Relaxed structures: MgHf2In3

In MgHf2In3, one Mg atom in 6 was replaced by Li or Al. All runs used one cell of 36 atoms, in which the atoms and the lattice relaxed.

MgHf2In3 (Cmmm), relaxed in HISS:
{"group": "Cmmm", "cell": {"a": 4.192, "b": 13.636, "c": 4.461}, "sites": [["Hf", "4j", 0, 0.1626, 0.5], ["In", "2c", 0, 0.5, 0.5], ["In", "4i", 0, 0.3298, 0], ["Mg", "2a", 0, 0, 0]]}

MgHf2In3 (Cmmm), relaxed in HSE06:
{"group": "Cmmm", "cell": {"a": 4.202, "b": 13.672, "c": 4.476}, "sites": [["Hf", "4j", 0, 0.1629, 0.5], ["In", "2c", 0, 0.5, 0.5], ["In", "4i", 0, 0.33, 0], ["Mg", "2a", 0, 0, 0]]}

Li substituting for Mg in MgHf2In3 (Cmmm), 1 in 6, relaxed in r2SCAN:
{"group": "Cmmm", "cell": {"a": 12.539, "b": 13.662, "c": 8.916}, "sites": [["Hf", "8n", 0, 0.1641, 0.2506], ["Hf", "16r", 0.167, 0.3371, 0.2495], ["In", "4i", 0, 0.3302, 0], ["In", "4j", 0, 0.331, 0.5], ["In", "4l", 0, 0.5, 0.2509], ["In", "8o", 0.1639, 0, 0.2453], ["In", "8p", 0.1646, 0.1683, 0], ["In", "8q", 0.1667, 0.1697, 0.5], ["Li", "2a", 0, 0, 0], ["Mg", "2d", 0, 0, 0.5], ["Mg", "4g", 0.1663, 0.5, 0], ["Mg", "4h", 0.1691, 0.5, 0.5]]}

Li substituting for Mg in MgHf2In3 (Cmmm), 1 in 6, relaxed in PBEsol:
{"group": "Cmmm", "cell": {"a": 12.416, "b": 13.577, "c": 8.864}, "sites": [["Hf", "8n", 0, 0.1647, 0.2507], ["Hf", "16r", 0.1671, 0.3367, 0.2494], ["In", "4i", 0, 0.3302, 0], ["In", "4j", 0, 0.331, 0.5], ["In", "4l", 0, 0.5, 0.2512], ["In", "8o", 0.1636, 0, 0.2447], ["In", "8p", 0.1644, 0.1682, 0], ["In", "8q", 0.1667, 0.1697, 0.5], ["Li", "2a", 0, 0, 0], ["Mg", "2d", 0, 0, 0.5], ["Mg", "4g", 0.1661, 0.5, 0], ["Mg", "4h", 0.1694, 0.5, 0.5]]}

Li substituting for Mg in MgHf2In3 (Cmmm), 1 in 6, relaxed in HISS:
{"group": "Cmmm", "cell": {"a": 12.551, "b": 13.643, "c": 8.894}, "sites": [["Hf", "8n", 0, 0.1635, 0.2504], ["Hf", "16r", 0.1669, 0.3375, 0.2495], ["In", "4i", 0, 0.3297, 0], ["In", "4j", 0, 0.3307, 0.5], ["In", "4l", 0, 0.5, 0.2511], ["In", "8o", 0.1641, 0, 0.245], ["In", "8p", 0.1648, 0.1686, 0], ["In", "8q", 0.1667, 0.1701, 0.5], ["Li", "2a", 0, 0, 0], ["Mg", "2d", 0, 0, 0.5], ["Mg", "4g", 0.1659, 0.5, 0], ["Mg", "4h", 0.1692, 0.5, 0.5]]}

Li substituting for Mg in MgHf2In3 (Cmmm), 1 in 6, relaxed in HSE06:
{"group": "Cmmm", "cell": {"a": 12.575, "b": 13.679, "c": 8.927}, "sites": [["Hf", "8n", 0, 0.1639, 0.2505], ["Hf", "16r", 0.1669, 0.3372, 0.2494], ["In", "4i", 0, 0.3299, 0], ["In", "4j", 0, 0.3308, 0.5], ["In", "4l", 0, 0.5, 0.2511], ["In", "8o", 0.1639, 0, 0.2449], ["In", "8p", 0.1646, 0.1684, 0], ["In", "8q", 0.1667, 0.1699, 0.5], ["Li", "2a", 0, 0, 0], ["Mg", "2d", 0, 0, 0.5], ["Mg", "4g", 0.166, 0.5, 0], ["Mg", "4h", 0.1692, 0.5, 0.5]]}

Al substituting for Mg in MgHf2In3 (Cmmm), 1 in 6, relaxed in r2SCAN:
{"group": "Cmmm", "cell": {"a": 12.62, "b": 13.581, "c": 8.907}, "sites": [["Al", "2a", 0, 0, 0], ["Hf", "8n", 0, 0.1579, 0.2439], ["Hf", "16r", 0.1664, 0.3362, 0.2501], ["In", "4i", 0, 0.329, 0], ["In", "4j", 0, 0.328, 0.5], ["In", "4l", 0, 0.5, 0.2511], ["In", "8o", 0.1686, 0, 0.2497], ["In", "8p", 0.1692, 0.1691, 0], ["In", "8q", 0.1658, 0.1695, 0.5], ["Mg", "2d", 0, 0, 0.5], ["Mg", "4g", 0.1644, 0.5, 0], ["Mg", "4h", 0.1656, 0.5, 0.5]]}

Al substituting for Mg in MgHf2In3 (Cmmm), 1 in 6, relaxed in PBEsol:
{"group": "Cmmm", "cell": {"a": 12.511, "b": 13.496, "c": 8.848}, "sites": [["Al", "2a", 0, 0, 0], ["Hf", "8n", 0, 0.1585, 0.2439], ["Hf", "16r", 0.1663, 0.3358, 0.2502], ["In", "4i", 0, 0.329, 0], ["In", "4j", 0, 0.3281, 0.5], ["In", "4l", 0, 0.5, 0.2511], ["In", "8o", 0.1686, 0, 0.2496], ["In", "8p", 0.1692, 0.169, 0], ["In", "8q", 0.1658, 0.1694, 0.5], ["Mg", "2d", 0, 0, 0.5], ["Mg", "4g", 0.1645, 0.5, 0], ["Mg", "4h", 0.1657, 0.5, 0.5]]}

Al substituting for Mg in MgHf2In3 (Cmmm), 1 in 6, relaxed in HISS:
{"group": "Cmmm", "cell": {"a": 12.622, "b": 13.555, "c": 8.894}, "sites": [["Al", "2a", 0, 0, 0], ["Hf", "8n", 0, 0.1578, 0.2445], ["Hf", "16r", 0.1664, 0.3367, 0.2501], ["In", "4i", 0, 0.3288, 0], ["In", "4j", 0, 0.3277, 0.5], ["In", "4l", 0, 0.5, 0.2512], ["In", "8o", 0.1683, 0, 0.2495], ["In", "8p", 0.1691, 0.1695, 0], ["In", "8q", 0.166, 0.1699, 0.5], ["Mg", "2d", 0, 0, 0.5], ["Mg", "4g", 0.1646, 0.5, 0], ["Mg", "4h", 0.1657, 0.5, 0.5]]}

Al substituting for Mg in MgHf2In3 (Cmmm), 1 in 6, relaxed in HSE06:
{"group": "Cmmm", "cell": {"a": 12.652, "b": 13.596, "c": 8.923}, "sites": [["Al", "2a", 0, 0, 0], ["Hf", "8n", 0, 0.1579, 0.2444], ["Hf", "16r", 0.1664, 0.3364, 0.2501], ["In", "4i", 0, 0.3289, 0], ["In", "4j", 0, 0.328, 0.5], ["In", "4l", 0, 0.5, 0.2511], ["In", "8o", 0.1685, 0, 0.2496], ["In", "8p", 0.1692, 0.1693, 0], ["In", "8q", 0.1659, 0.1697, 0.5], ["Mg", "2d", 0, 0, 0.5], ["Mg", "4g", 0.1645, 0.5, 0], ["Mg", "4h", 0.1656, 0.5, 0.5]]}
